Relaxed structures from a DFT study of W on Se's site in free-standing monolayer 2H-WSe2

They can include metastable forms and reference structures, such as a clean host or a free molecule. Learned potentials proposed many of the starting structures, and made any amorphous part.

A slab (Se71W37, charge -1, net moment 1 μB), relaxed in rev-vdW-DF2:
108
Lattice="19.8263 0 0 -9.9132 17.1701 0 0 0 19" pbc="T T F"
Se 1.674 4.966 7.682
Se 8.104 16.1 7.684
Se 3.32 7.706 7.84
Se 6.552 13.304 7.84
Se 0.098 1.851 7.889
Se 3.348 1.89 7.873
Se 6.611 1.922 7.93
Se 9.928 1.91 7.931
Se 13.247 1.907 7.92
Se 16.592 1.887 7.908
Se -1.598 4.719 7.909
Se 14.927 4.737 7.941
Se 4.987 4.785 7.864
Se 8.296 4.76 7.907
Se 11.609 4.753 7.93
Se -3.288 7.606 7.92
Se 6.631 7.635 7.87
Se 9.949 7.61 7.904
Se 13.253 7.602 7.93
Se -0.017 7.686 7.87
Se -4.951 10.479 7.931
Se -1.677 10.516 7.911
Se 1.623 10.531 7.873
Se 4.938 10.504 7.856
Se 8.269 10.471 7.87
Se 11.591 10.467 7.906
Se -6.619 13.344 7.93
Se 9.915 13.319 7.864
Se -3.337 13.372 7.941
Se -0.042 13.379 7.912
Se 3.257 13.362 7.873
Se -8.223 16.185 7.871
Se -4.979 16.229 7.941
Se -1.684 16.236 7.941
Se 1.62 16.227 7.912
Se 4.901 16.204 7.87
W 1.779 3.151 9.418
W 9.732 16.915 9.418
W 0.071 5.764 9.521
W 3.319 5.801 9.504
W 1.656 8.624 9.541
W 4.967 8.611 9.54
W 6.592 11.425 9.539
W 4.926 14.286 9.541
W 8.202 14.256 9.504
W 6.609 17.09 9.522
W 3.294 0.004 9.629
W 6.576 0.018 9.624
W 9.901 0.007 9.611
W -1.518 2.784 9.597
W 11.594 2.849 9.611
W 14.93 2.813 9.598
W 4.94 2.902 9.571
W 8.272 2.87 9.604
W -3.232 5.696 9.598
W 6.628 5.737 9.558
W 9.941 5.713 9.595
W 13.262 5.698 9.613
W -4.931 8.566 9.611
W -1.652 8.604 9.585
W 8.276 8.576 9.561
W 11.588 8.566 9.595
W 9.911 11.422 9.558
W 13.217 11.432 9.604
W -3.316 11.455 9.611
W -0.017 11.466 9.583
W 3.289 11.456 9.551
W -4.988 14.327 9.624
W -1.678 14.324 9.614
W 1.628 14.314 9.583
W 11.524 14.301 9.57
W 3.289 17.161 9.585
W 0.604 1.561 10.861
Se 16.649 1.821 11.245
Se -1.513 4.703 11.244
Se 4.948 4.83 11.222
Se 1.696 4.876 11.232
Se 0.024 7.65 11.228
Se 6.611 7.645 11.232
Se 3.317 7.673 11.216
Se 1.651 10.506 11.244
Se 4.947 10.498 11.229
Se 8.25 10.484 11.232
Se 3.293 13.35 11.243
Se 6.579 13.323 11.216
Se 9.856 13.331 11.222
Se 8.193 16.125 11.23
Se 4.954 16.187 11.228
Se 9.923 1.914 11.289
Se 13.262 1.885 11.281
Se 3.242 1.967 11.287
Se 6.581 1.951 11.277
Se 14.944 4.727 11.276
Se 8.265 4.786 11.266
Se 11.594 4.759 11.286
Se -3.262 7.604 11.281
Se 9.92 7.627 11.263
Se 13.241 7.611 11.286
Se -4.957 10.481 11.289
Se -1.65 10.501 11.276
Se 11.553 10.481 11.266
Se -6.659 13.356 11.277
Se -3.33 13.363 11.295
Se -0.012 13.362 11.276
Se -8.343 16.237 11.288
Se -4.982 16.23 11.318
Se -1.672 16.234 11.295
Se 1.646 16.211 11.276

A slab (Se161W82, charge -1, net moment 1 μB), relaxed in r2SCAN+rVV10:
243
Lattice="29.6926 0 0 -14.8463 25.7145 0 0 0 19" pbc="T T F"
Se 1.681 4.97 7.694
Se 13.033 24.631 7.694
Se 11.478 21.827 7.85
Se 0.099 1.847 7.918
Se 3.346 1.892 7.882
Se 6.597 1.92 7.948
Se 23.124 1.899 7.938
Se 26.459 1.878 7.915
Se -1.594 4.719 7.915
Se 4.983 4.79 7.877
Se 8.274 4.763 7.922
Se 11.567 4.757 7.949
Se -3.279 7.597 7.938
Se 6.627 7.646 7.886
Se 9.925 7.619 7.919
Se 13.224 7.609 7.944
Se -0.005 7.685 7.88
Se 3.332 7.718 7.85
Se -1.659 10.503 7.923
Se 1.645 10.533 7.886
Se 4.963 10.527 7.881
Se 8.267 10.489 7.898
Se 11.57 10.469 7.921
Se 14.873 10.461 7.944
Se -3.311 13.345 7.95
Se 9.906 13.329 7.903
Se 13.214 13.317 7.921
Se 16.518 13.315 7.944
Se -0.018 13.365 7.922
Se 3.288 13.368 7.9
Se 6.598 13.352 7.894
Se -1.673 16.21 7.949
Se 1.625 16.213 7.924
Se 4.927 16.203 7.905
Se 8.232 16.182 7.894
Se 11.545 16.168 7.898
Se 14.86 16.167 7.919
Se 18.16 16.176 7.948
Se 6.563 19.04 7.9
Se 9.86 19.01 7.88
Se 13.188 19.009 7.885
Se 16.508 19.025 7.921
Se -0.029 19.065 7.949
Se 3.267 19.058 7.924
Se -11.56 21.898 7.947
Se 1.621 21.915 7.949
Se 4.913 21.905 7.922
Se 8.197 21.88 7.886
Se 14.839 21.861 7.876
Se -13.162 24.727 7.881
Se 9.838 24.733 7.879
Se 3.283 24.767 7.95
Se 6.571 24.757 7.923
Se 9.899 1.906 7.96
Se 13.2 1.905 7.967
Se 16.504 1.906 7.967
Se 19.812 1.904 7.96
Se 21.483 4.748 7.968
Se 24.799 4.73 7.961
Se 14.868 4.755 7.963
Se 18.173 4.753 7.97
Se 16.525 7.605 7.962
Se 19.827 7.601 7.972
Se 23.126 7.593 7.968
Se -4.94 10.462 7.96
Se 18.172 10.458 7.962
Se 21.466 10.456 7.969
Se -6.595 13.326 7.966
Se 19.812 13.318 7.963
Se -8.246 16.187 7.967
Se -4.962 16.2 7.966
Se -9.898 19.046 7.959
Se -6.614 19.059 7.975
Se -3.324 19.064 7.968
Se -8.272 21.919 7.979
Se -4.975 21.92 7.979
Se -1.676 21.918 7.968
Se -9.916 24.773 7.961
Se -6.623 24.776 7.979
Se -3.317 24.77 7.975
Se -0.015 24.769 7.966
W 1.786 3.156 9.412
W 14.657 25.447 9.412
W 0.077 5.763 9.512
W 3.322 5.812 9.496
W 1.669 8.625 9.535
W 4.973 8.625 9.539
W 11.513 19.953 9.538
W 9.861 22.814 9.534
W 13.124 22.789 9.496
W 11.544 25.624 9.512
W 3.286 0.007 9.622
W 6.563 0.022 9.631
W 9.881 0.014 9.637
W 13.187 0.005 9.635
W 16.491 -0.001 9.627
W -1.525 2.785 9.585
W 18.163 2.849 9.63
W 21.481 2.837 9.621
W 24.807 2.803 9.597
W 4.93 2.905 9.567
W 8.247 2.876 9.609
W 11.547 2.862 9.625
W 14.854 2.856 9.631
W -3.221 5.687 9.597
W 6.616 5.746 9.556
W 9.909 5.724 9.595
W 13.211 5.713 9.617
W 16.518 5.705 9.63
W 19.829 5.696 9.635
W 23.145 5.685 9.628
W -4.913 8.55 9.621
W -1.637 8.594 9.58
W 8.265 8.589 9.565
W 11.563 8.572 9.593
W 14.866 8.563 9.615
W 18.171 8.557 9.631
W 21.477 8.551 9.635
W -6.582 11.418 9.63
W -3.291 11.437 9.61
W 9.909 11.431 9.572
W 13.211 11.421 9.593
W 16.513 11.416 9.615
W 19.814 11.414 9.63
W 0.002 11.456 9.577
W 3.305 11.462 9.555
W 6.61 11.452 9.557
W -8.243 14.28 9.631
W -4.95 14.29 9.627
W -1.657 14.301 9.606
W 1.643 14.306 9.581
W 4.945 14.3 9.566
W 8.248 14.286 9.563
W 11.551 14.275 9.571
W 14.854 14.271 9.592
W 18.154 14.274 9.617
W -6.608 17.149 9.635
W 6.584 17.139 9.565
W 9.883 17.122 9.557
W 13.19 17.12 9.564
W 16.494 17.128 9.594
W 19.791 17.14 9.624
W -3.313 17.154 9.627
W -0.015 17.156 9.607
W 3.285 17.151 9.584
W -8.268 20.007 9.636
W -4.968 20.013 9.64
W -1.668 20.011 9.628
W 1.631 20.006 9.607
W 4.928 19.996 9.581
W 8.222 19.978 9.555
W 14.828 19.969 9.555
W 18.129 19.991 9.608
W 6.577 22.842 9.577
W 16.445 22.849 9.567
W -9.934 22.877 9.631
W -6.624 22.872 9.644
W -3.32 22.868 9.64
W -0.017 22.863 9.627
W 3.282 22.856 9.606
W 4.946 25.704 9.61
W 8.235 25.693 9.58
W 0.599 1.559 10.824
Se 26.525 1.81 11.222
Se -1.502 4.695 11.222
Se 4.938 4.835 11.2
Se 1.703 4.882 11.203
Se 0.039 7.645 11.204
Se 9.899 7.636 11.248
Se 3.323 7.68 11.194
Se 6.603 7.652 11.217
Se 1.666 10.502 11.223
Se 4.959 10.509 11.218
Se 8.251 10.491 11.229
Se 3.303 13.349 11.234
Se 6.599 13.345 11.228
Se 9.896 13.335 11.234
Se 4.944 16.194 11.238
Se 8.239 16.185 11.228
Se 11.536 16.181 11.229
Se 14.832 16.181 11.248
Se 6.587 19.037 11.234
Se 9.875 19.023 11.217
Se 13.17 19.028 11.216
Se 8.234 21.878 11.223
Se 11.507 21.854 11.194
Se 14.777 21.877 11.199
Se 9.895 24.716 11.204
Se 13.12 24.656 11.203
Se 9.883 1.927 11.289
Se 13.195 1.913 11.295
Se 16.507 1.901 11.294
Se 19.823 1.888 11.283
Se 23.15 1.867 11.266
Se 3.231 1.97 11.262
Se 6.559 1.957 11.264
Se 21.493 4.736 11.292
Se 24.831 4.711 11.264
Se 8.238 4.795 11.251
Se 11.546 4.776 11.277
Se 14.856 4.763 11.291
Se 18.171 4.751 11.296
Se -3.239 7.59 11.266
Se 13.203 7.623 11.273
Se 16.512 7.613 11.29
Se 19.825 7.602 11.298
Se 23.141 7.591 11.291
Se -4.92 10.461 11.283
Se -1.626 10.486 11.256
Se 11.55 10.481 11.25
Se 14.853 10.473 11.272
Se 18.159 10.466 11.29
Se 21.467 10.46 11.296
Se -6.59 13.326 11.294
Se -3.291 13.337 11.28
Se 0.007 13.346 11.254
Se 13.194 13.329 11.25
Se 16.495 13.326 11.273
Se 19.799 13.324 11.291
Se -8.256 16.188 11.295
Se -4.954 16.194 11.295
Se -1.653 16.198 11.279
Se 1.647 16.198 11.257
Se 18.133 16.184 11.276
Se -9.924 19.049 11.289
Se 3.291 19.047 11.257
Se 16.463 19.039 11.251
Se -6.618 19.055 11.302
Se -3.312 19.056 11.297
Se -0.009 19.053 11.279
Se -11.612 21.913 11.264
Se -8.287 21.919 11.299
Se -4.972 21.919 11.306
Se -1.663 21.912 11.297
Se 1.642 21.904 11.279
Se 4.942 21.893 11.254
Se 6.602 24.737 11.256
Se -13.287 24.788 11.263
Se -9.934 24.783 11.302
Se -6.63 24.789 11.299
Se -3.315 24.775 11.302
Se -0.006 24.765 11.295
Se 3.3 24.753 11.28

A slab (Se71W37, charge -2, net moment 2 μB), relaxed in rev-vdW-DF2:
108
Lattice="19.8263 0 0 -9.9132 17.1701 0 0 0 19" pbc="T T F"
Se 1.67 4.973 7.675
Se 8.094 16.1 7.676
Se 3.318 7.708 7.837
Se 6.549 13.304 7.837
Se 0.097 1.852 7.901
Se 3.342 1.885 7.875
Se 6.614 1.917 7.922
Se 9.927 1.909 7.932
Se 13.244 1.904 7.917
Se 16.59 1.891 7.915
Se -1.603 4.719 7.915
Se 14.922 4.739 7.942
Se 4.978 4.776 7.872
Se 8.291 4.759 7.908
Se 11.604 4.755 7.93
Se -3.288 7.61 7.917
Se 6.627 7.634 7.872
Se 9.944 7.613 7.904
Se 13.249 7.605 7.93
Se -0.019 7.684 7.875
Se -4.95 10.48 7.932
Se -1.674 10.515 7.909
Se 1.623 10.53 7.873
Se 4.937 10.504 7.857
Se 8.267 10.476 7.872
Se 11.589 10.472 7.907
Se -6.614 13.345 7.922
Se 9.919 13.332 7.872
Se -3.33 13.369 7.941
Se -0.035 13.375 7.909
Se 3.258 13.361 7.873
Se -8.223 16.194 7.875
Se -4.957 16.217 7.922
Se -1.678 16.231 7.941
Se 1.622 16.224 7.909
Se 4.902 16.206 7.875
W 1.777 3.162 9.418
W 9.716 16.912 9.419
W 0.072 5.759 9.523
W 3.303 5.809 9.504
W 1.66 8.625 9.542
W 4.963 8.611 9.54
W 6.589 11.428 9.54
W 4.926 14.282 9.542
W 8.187 14.267 9.504
W 6.614 17.091 9.523
W 6.579 0.013 9.62
W 9.906 0.001 9.609
W -1.521 2.786 9.615
W 11.594 2.849 9.609
W 14.917 2.816 9.599
W 4.945 2.876 9.569
W 8.268 2.866 9.602
W -3.241 5.706 9.599
W 6.625 5.735 9.557
W 9.936 5.716 9.594
W 13.259 5.7 9.612
W -4.931 8.566 9.609
W -1.656 8.607 9.584
W 8.274 8.577 9.561
W 11.583 8.569 9.594
W 9.911 11.427 9.557
W 13.218 11.439 9.602
W -3.309 11.452 9.609
W -0.015 11.466 9.582
W 3.289 11.456 9.552
W -4.982 14.328 9.62
W -1.666 14.317 9.612
W 1.629 14.312 9.582
W 11.547 14.311 9.569
W -6.577 17.151 9.617
W 3.283 17.162 9.585
W 0.589 1.569 10.856
Se 16.639 1.827 11.248
Se -1.524 4.708 11.248
Se 4.938 4.818 11.211
Se 1.693 4.877 11.239
Se 0.022 7.648 11.225
Se 6.607 7.643 11.231
Se 3.315 7.674 11.219
Se 1.651 10.506 11.243
Se 4.947 10.499 11.229
Se 8.25 10.488 11.23
Se 3.293 13.349 11.243
Se 6.577 13.324 11.219
Se 9.862 13.346 11.211
Se 8.188 16.127 11.239
Se 4.953 16.189 11.225
Se 6.584 1.943 11.279
Se 9.922 1.912 11.285
Se 13.257 1.885 11.283
Se 3.233 1.954 11.272
Se 14.939 4.729 11.276
Se 8.259 4.784 11.263
Se 11.59 4.761 11.284
Se -3.265 7.609 11.282
Se 9.916 7.629 11.263
Se 13.237 7.614 11.283
Se -4.956 10.483 11.284
Se -1.648 10.501 11.277
Se 11.552 10.487 11.263
Se -6.651 13.359 11.279
Se -3.324 13.361 11.29
Se -0.007 13.359 11.277
Se -4.962 16.219 11.325
Se -1.668 16.23 11.29
Se 1.647 16.208 11.277
Se -8.336 16.254 11.272

A slab (Se161W82, charge -2, net moment 2 μB), relaxed in r2SCAN+rVV10:
243
Lattice="29.6926 0 0 -14.8463 25.7145 0 0 0 19" pbc="T T F"
Se 1.675 4.981 7.689
Se 13.02 24.63 7.69
Se 0.097 1.848 7.934
Se 3.34 1.888 7.885
Se 6.604 1.912 7.943
Se 23.119 1.897 7.941
Se 26.456 1.881 7.923
Se -1.598 4.72 7.922
Se 4.973 4.781 7.886
Se 8.269 4.76 7.926
Se -3.281 7.602 7.94
Se 6.622 7.644 7.89
Se 9.921 7.619 7.924
Se -0.008 7.687 7.887
Se 3.329 7.723 7.852
Se -1.659 10.506 7.928
Se 1.644 10.535 7.891
Se 4.961 10.528 7.887
Se 8.264 10.489 7.905
Se 11.567 10.47 7.927
Se 9.904 13.33 7.91
Se 13.213 13.32 7.928
Se -0.017 13.366 7.929
Se 3.288 13.369 7.907
Se 6.597 13.353 7.901
Se 1.627 16.213 7.931
Se 4.927 16.203 7.913
Se 8.231 16.183 7.901
Se 11.544 16.171 7.906
Se 14.858 16.171 7.926
Se 6.562 19.04 7.908
Se 9.859 19.012 7.889
Se 13.188 19.015 7.893
Se 16.508 19.03 7.928
Se 3.269 19.057 7.932
Se 11.472 21.827 7.855
Se -11.551 21.896 7.944
Se 4.913 21.903 7.93
Se 8.195 21.881 7.893
Se 14.842 21.874 7.888
Se -13.162 24.734 7.886
Se 9.835 24.735 7.888
Se -9.893 24.759 7.949
Se 6.568 24.755 7.929
Se 9.901 1.902 7.964
Se 13.201 1.903 7.972
Se 16.503 1.904 7.972
Se 19.809 1.903 7.965
Se 21.479 4.749 7.972
Se 24.795 4.732 7.965
Se 11.565 4.756 7.953
Se 14.866 4.755 7.969
Se 18.171 4.754 7.975
Se 13.221 7.61 7.95
Se 16.523 7.606 7.968
Se 19.824 7.602 7.977
Se 23.123 7.596 7.972
Se -4.941 10.465 7.965
Se 14.87 10.463 7.951
Se 18.17 10.46 7.968
Se 21.464 10.459 7.975
Se -6.594 13.328 7.973
Se -3.31 13.347 7.956
Se 16.516 13.318 7.951
Se 19.811 13.32 7.97
Se -8.245 16.188 7.973
Se -4.959 16.199 7.972
Se -1.669 16.209 7.955
Se 18.159 16.179 7.955
Se -9.894 19.046 7.966
Se -6.606 19.055 7.979
Se -3.318 19.06 7.974
Se -0.025 19.062 7.956
Se -8.261 21.912 7.982
Se -4.964 21.914 7.982
Se -1.669 21.915 7.974
Se 1.624 21.913 7.956
Se -6.611 24.769 7.982
Se -3.309 24.765 7.978
Se -0.012 24.767 7.972
Se 3.283 24.765 7.956
W 1.781 3.173 9.411
W 14.639 25.442 9.412
W 0.076 5.762 9.516
W 3.305 5.821 9.497
W 1.669 8.629 9.539
W 4.97 8.626 9.543
W 11.511 19.955 9.546
W 9.858 22.812 9.541
W 13.107 22.799 9.5
W 11.544 25.625 9.517
W 6.573 0.014 9.63
W 9.89 0.008 9.639
W 13.19 0.003 9.64
W 16.492 -0.002 9.633
W -1.532 2.79 9.601
W 18.161 2.849 9.635
W 21.478 2.837 9.625
W 24.796 2.806 9.6
W 4.936 2.88 9.565
W 8.245 2.87 9.61
W 11.548 2.861 9.628
W 14.853 2.855 9.636
W -3.228 5.695 9.6
W 6.611 5.743 9.558
W 9.906 5.723 9.598
W 13.209 5.712 9.622
W 16.515 5.706 9.635
W 19.826 5.698 9.639
W 23.141 5.687 9.631
W -4.914 8.553 9.624
W -1.642 8.599 9.584
W 8.261 8.587 9.569
W 11.56 8.572 9.597
W 14.863 8.564 9.62
W 18.168 8.558 9.636
W 21.474 8.553 9.639
W -6.583 11.42 9.635
W -3.291 11.439 9.615
W 9.907 11.431 9.578
W 13.208 11.422 9.599
W 16.511 11.418 9.621
W 19.812 11.416 9.636
W 0.002 11.458 9.583
W 3.303 11.463 9.561
W 6.608 11.453 9.563
W -8.242 14.281 9.637
W -4.949 14.29 9.633
W -1.655 14.301 9.613
W 1.644 14.307 9.588
W 4.945 14.3 9.572
W 8.246 14.287 9.57
W 11.55 14.277 9.578
W 14.852 14.274 9.599
W 18.153 14.276 9.623
W -6.604 17.147 9.641
W 6.585 17.139 9.573
W 9.881 17.123 9.564
W 13.19 17.124 9.571
W 16.493 17.132 9.6
W 19.793 17.14 9.63
W -3.308 17.153 9.634
W -0.012 17.154 9.614
W 3.285 17.151 9.591
W -8.258 20.003 9.64
W -4.961 20.008 9.645
W -1.663 20.008 9.634
W 1.634 20.005 9.614
W 4.928 19.995 9.589
W 8.22 19.979 9.563
W 14.828 19.975 9.56
W 18.133 19.996 9.612
W 6.574 22.841 9.584
W -9.922 22.872 9.63
W -6.61 22.864 9.646
W -3.312 22.864 9.645
W -0.013 22.861 9.634
W 3.283 22.855 9.614
W 16.47 22.857 9.567
W -11.523 25.701 9.613
W 4.944 25.703 9.616
W 8.228 25.694 9.586
W 0.589 1.565 10.819
Se 26.517 1.817 11.228
Se 3.219 1.959 11.248
Se -1.511 4.7 11.227
Se 4.927 4.822 11.191
Se 1.698 4.884 11.211
Se 0.035 7.645 11.206
Se 6.597 7.646 11.22
Se 3.32 7.681 11.2
Se 1.664 10.502 11.229
Se 4.957 10.508 11.223
Se 8.248 10.489 11.234
Se 3.302 13.349 11.24
Se 6.598 13.344 11.235
Se 9.895 13.335 11.239
Se 4.944 16.193 11.245
Se 8.238 16.185 11.236
Se 11.536 16.184 11.235
Se 6.586 19.037 11.241
Se 9.874 19.024 11.225
Se 13.172 19.035 11.222
Se 8.232 21.88 11.231
Se 11.504 21.856 11.202
Se 14.784 21.894 11.194
Se 9.893 24.719 11.207
Se 13.115 24.66 11.213
Se -13.283 24.805 11.25
Se 6.562 1.947 11.267
Se 9.883 1.923 11.29
Se 13.194 1.912 11.299
Se 16.506 1.901 11.299
Se 19.821 1.888 11.288
Se 23.145 1.868 11.271
Se 21.49 4.737 11.294
Se 24.828 4.714 11.266
Se 8.233 4.79 11.251
Se 11.542 4.775 11.28
Se 14.854 4.763 11.295
Se 18.168 4.751 11.3
Se -3.242 7.594 11.27
Se 9.894 7.634 11.252
Se 13.199 7.623 11.277
Se 16.509 7.614 11.294
Se 19.822 7.603 11.301
Se 23.139 7.593 11.294
Se -4.921 10.462 11.287
Se -1.627 10.489 11.261
Se 11.547 10.48 11.255
Se 14.85 10.474 11.277
Se 18.157 10.468 11.295
Se 21.466 10.462 11.3
Se -6.59 13.327 11.299
Se -3.29 13.337 11.286
Se 0.008 13.346 11.261
Se 13.193 13.331 11.256
Se 16.494 13.329 11.278
Se 19.798 13.326 11.296
Se -8.255 16.189 11.3
Se -4.951 16.193 11.301
Se -1.65 16.197 11.286
Se 1.648 16.197 11.264
Se 14.832 16.186 11.254
Se 18.133 16.188 11.282
Se 3.292 19.045 11.265
Se 16.464 19.047 11.254
Se -9.921 19.051 11.291
Se -6.612 19.052 11.307
Se -3.307 19.053 11.303
Se -0.005 19.051 11.287
Se -11.601 21.916 11.269
Se -8.278 21.915 11.299
Se -4.964 21.914 11.311
Se -1.658 21.909 11.303
Se 1.644 21.902 11.286
Se 4.941 21.892 11.262
Se 6.599 24.736 11.263
Se -9.914 24.772 11.307
Se -6.622 24.783 11.298
Se -3.31 24.772 11.306
Se -0.004 24.763 11.3
Se 3.3 24.753 11.287
